Relaxed structures from a DFT study of a vacancy of O in SnO2 (P42/mnm)

They can include metastable forms and reference structures, such as a clean host or a free molecule. Learned potentials proposed many of the starting structures, and made any amorphous part.

A periodic cell (O79Sn40, charge +1, net moment 1 μB), relaxed in r2SCAN:
119
Lattice="9.5192 -4.7596 -6.4013 -4.7596 -9.5192 6.4013 -9.5192 4.7596 -6.4013" pbc="T T T"
O 0.967 -0.867 -11.233
O 1.457 -3.275 -9.607
O -1.45 -1.457 -9.624
O -3.289 1.441 -9.614
O -3.854 -5.723 -7.98
O -0.928 -3.844 -8.001
O 3.841 -3.831 -8.002
Sn -2.371 -2.373 -8.001
Sn 2.393 -2.367 -8.001
O -3.828 -0.925 -8.005
O 0.929 -0.918 -8.007
O -5.676 0.92 -8.002
O -1.481 -6.235 -6.401
O 3.295 -6.211 -6.401
Sn 4.756 -4.763 -6.401
Sn -4.772 -4.738 -6.401
Sn 0.019 -4.739 -6.401
O -3.296 -3.307 -6.401
O 1.465 -3.29 -6.401
O 6.236 -3.325 -6.401
O -6.205 -1.465 -6.401
O -1.446 -1.459 -6.401
Sn -4.754 -0.009 -6.401
Sn 0.003 -0.001 -6.401
O -8.072 1.485 -6.401
O -3.307 1.453 -6.401
O -5.629 -8.558 -4.832
O -0.956 -8.605 -4.822
O 3.829 -8.6 -4.798
Sn 7.101 -7.178 -4.788
Sn -7.146 -7.128 -4.806
Sn 2.381 -7.137 -4.8
O -3.855 -5.723 -4.822
O 0.911 -5.685 -4.801
O 5.675 -5.698 -4.802
O -5.687 -3.84 -4.794
O -0.928 -3.844 -4.801
O 3.841 -3.831 -4.8
Sn -7.141 -2.374 -4.8
Sn -2.371 -2.373 -4.801
Sn 2.393 -2.367 -4.801
O -8.583 -0.905 -4.804
O -3.828 -0.925 -4.797
O 0.929 -0.918 -4.796
O -5.676 0.92 -4.801
Sn -7.117 2.381 -4.806
Sn -2.328 -7.087 -4.74
O -1.454 -10.965 -3.205
Sn -4.752 -9.514 -3.201
Sn -0.001 -9.514 -3.197
Sn 4.746 -9.531 -3.202
O -3.294 -8.053 -3.196
O 1.443 -8.052 -3.203
O 6.214 -8.087 -3.179
O -6.217 -6.227 -3.203
O -1.439 -6.194 -3.17
O 3.3 -6.213 -3.201
Sn -9.52 -4.754 -3.204
Sn -4.773 -4.772 -3.199
Sn 4.762 -4.764 -3.203
Sn 0.021 -4.736 -3.193
O -8.077 -3.293 -3.198
O -3.306 -3.327 -3.222
O 1.457 -3.275 -3.195
O -6.219 -1.454 -3.2
O -1.45 -1.458 -3.178
O -10.958 -1.434 -3.231
Sn -9.499 0.023 -3.208
Sn -4.758 -0.004 -3.198
O -3.289 1.442 -3.188
Sn -11.848 -2.327 -1.661
Sn 2.373 -11.888 -1.595
O 0.918 -10.44 -1.598
O -5.681 -8.598 -1.605
O -0.925 -8.587 -1.601
O 3.832 -8.6 -1.607
Sn -7.144 -7.15 -1.603
Sn -2.381 -7.135 -1.583
Sn 2.378 -7.134 -1.601
O -8.594 -5.68 -1.61
O -3.841 -5.687 -1.602
O 0.936 -5.665 -1.596
O -10.475 -3.845 -1.579
O -5.69 -3.84 -1.603
O -0.923 -3.828 -1.598
Sn -7.139 -2.378 -1.601
Sn -2.418 -2.419 -1.613
Sn 2.403 -2.378 -1.595
O -8.608 -0.926 -1.6
O -3.844 -0.939 -1.599
O 0.967 -0.867 -1.569
O -1.452 -10.964 0
O 3.295 -10.961 0
Sn 0.001 -9.508 0
O -3.308 -8.063 0
O 1.457 -8.056 0
O -10.953 -6.218 0
O -6.228 -6.224 0
O -1.452 -6.207 0
Sn -9.495 -4.77 0
Sn -4.779 -4.773 0
Sn 0.004 -4.75 0
O -8.069 -3.298 0
O -3.322 -3.328 0
O -1.507 -1.502 0
Sn -0.1 -0.102 0
O 0.918 -10.44 1.599
O -5.681 -8.599 1.605
O -0.925 -8.587 1.601
Sn -7.144 -7.15 1.604
Sn -2.381 -7.135 1.583
O -8.593 -5.68 1.61
O -3.841 -5.687 1.603
O -0.923 -3.828 1.599
O -1.454 -10.965 3.205
Sn -4.752 -9.514 3.201
O -3.294 -8.053 3.197
O -6.217 -6.227 3.203
O -5.629 -8.559 4.832

A periodic cell (O79Sn40), relaxed in r2SCAN:
119
Lattice="9.5192 -4.7596 -6.4013 -4.7596 -9.5192 6.4013 -9.5192 4.7596 -6.4013" pbc="T T T"
O 0.925 -0.922 -11.202
O 1.485 -3.319 -9.619
O -1.461 -1.449 -9.6
Sn -0.003 0.001 -9.603
O -3.304 1.46 -9.601
O -3.837 -5.678 -8.003
O -0.909 -3.854 -8.035
O 3.842 -3.833 -8.001
Sn -2.37 -2.393 -8.007
Sn 2.379 -2.384 -8.002
O -3.837 -0.932 -7.998
O 0.92 -0.931 -8.006
O -5.678 0.927 -8.002
O -3.308 -8.061 -6.4
O -1.463 -6.212 -6.402
O 3.308 -6.214 -6.4
Sn -4.763 -4.755 -6.399
Sn -0.007 -4.757 -6.406
Sn 4.763 -4.759 -6.403
Sn 9.517 -4.759 -6.4
O -3.299 -3.309 -6.403
O 1.452 -3.304 -6.403
O 6.215 -3.299 -6.402
O -1.454 -1.468 -6.404
O -6.243 -1.423 -6.398
Sn -4.75 0.007 -6.402
Sn -0.006 -0.008 -6.403
O -8.034 1.441 -6.384
O -3.298 1.46 -6.402
O -5.686 -8.593 -4.801
O -0.925 -8.593 -4.801
O 3.832 -8.591 -4.801
Sn -7.141 -7.138 -4.801
Sn -2.383 -7.137 -4.801
Sn 2.378 -7.13 -4.801
Sn 7.131 -7.131 -4.801
O -3.842 -5.678 -4.801
O 0.919 -5.68 -4.801
O 5.684 -5.676 -4.801
O -5.697 -3.815 -4.801
O -0.927 -3.836 -4.801
O 3.836 -3.836 -4.801
Sn -7.157 -2.361 -4.801
Sn -2.382 -2.384 -4.801
Sn 2.375 -2.386 -4.801
O -3.838 -0.93 -4.801
O 0.923 -0.925 -4.801
O -5.669 0.931 -4.801
Sn -7.119 2.4 -4.801
O -1.45 -10.969 -3.194
Sn 0.004 -9.513 -3.2
Sn 4.756 -9.514 -3.201
O -3.308 -8.061 -3.201
O 1.459 -8.063 -3.204
O 6.206 -8.059 -3.2
O -6.216 -6.211 -3.203
O -1.463 -6.212 -3.2
O 3.308 -6.214 -3.202
Sn -9.53 -4.764 -3.201
Sn -4.763 -4.755 -3.203
Sn -0.007 -4.757 -3.195
Sn 4.763 -4.759 -3.199
O -8.096 -3.273 -3.204
O -3.299 -3.31 -3.198
O 1.452 -3.304 -3.198
O -10.968 -1.484 -3.216
O -1.453 -1.468 -3.198
O -6.243 -1.424 -3.203
Sn -9.489 -0.034 -3.234
Sn -4.75 0.007 -3.199
Sn -0.006 -0.008 -3.198
O -3.298 1.46 -3.199
Sn 2.383 -11.895 -1.599
O 0.931 -10.433 -1.596
O -5.685 -8.595 -1.6
O -0.928 -8.596 -1.601
O 3.829 -8.59 -1.593
Sn -7.137 -7.135 -1.602
Sn -2.384 -7.139 -1.601
Sn 2.379 -7.136 -1.607
O -8.588 -5.673 -1.604
O -3.838 -5.678 -1.599
O 0.929 -5.691 -1.612
O -0.909 -3.854 -1.566
O -10.447 -3.836 -1.599
O -5.691 -3.831 -1.608
Sn -11.903 -2.38 -1.599
Sn -7.14 -2.377 -1.594
Sn -2.37 -2.393 -1.594
Sn 2.379 -2.383 -1.6
O -8.59 -0.932 -1.588
O -3.836 -0.932 -1.604
O 0.92 -0.931 -1.595
O -1.459 -10.98 0
O 3.303 -10.97 0.003
Sn -0.011 -9.523 0
O -3.315 -8.07 -0.006
O 1.424 -8.033 0.004
O -10.969 -6.209 -0.006
O -6.216 -6.211 -0.001
O -1.448 -6.244 0.015
Sn -9.515 -4.754 0
Sn -4.764 -4.754 0
Sn 0.03 -4.793 0.034
O -8.06 -3.303 0.004
O -3.314 -3.299 -0.001
O -1.46 -1.45 -0.001
O 0.927 -10.434 1.601
O -5.688 -8.601 1.601
O -0.936 -8.604 1.6
Sn -2.406 -7.158 1.601
Sn -7.136 -7.135 1.601
O -8.597 -5.684 1.601
O -3.842 -5.684 1.601
O -0.934 -3.828 1.601
O -1.459 -10.98 3.201
O -3.315 -8.07 3.207
O -6.216 -6.211 3.202
O -5.685 -8.595 4.801
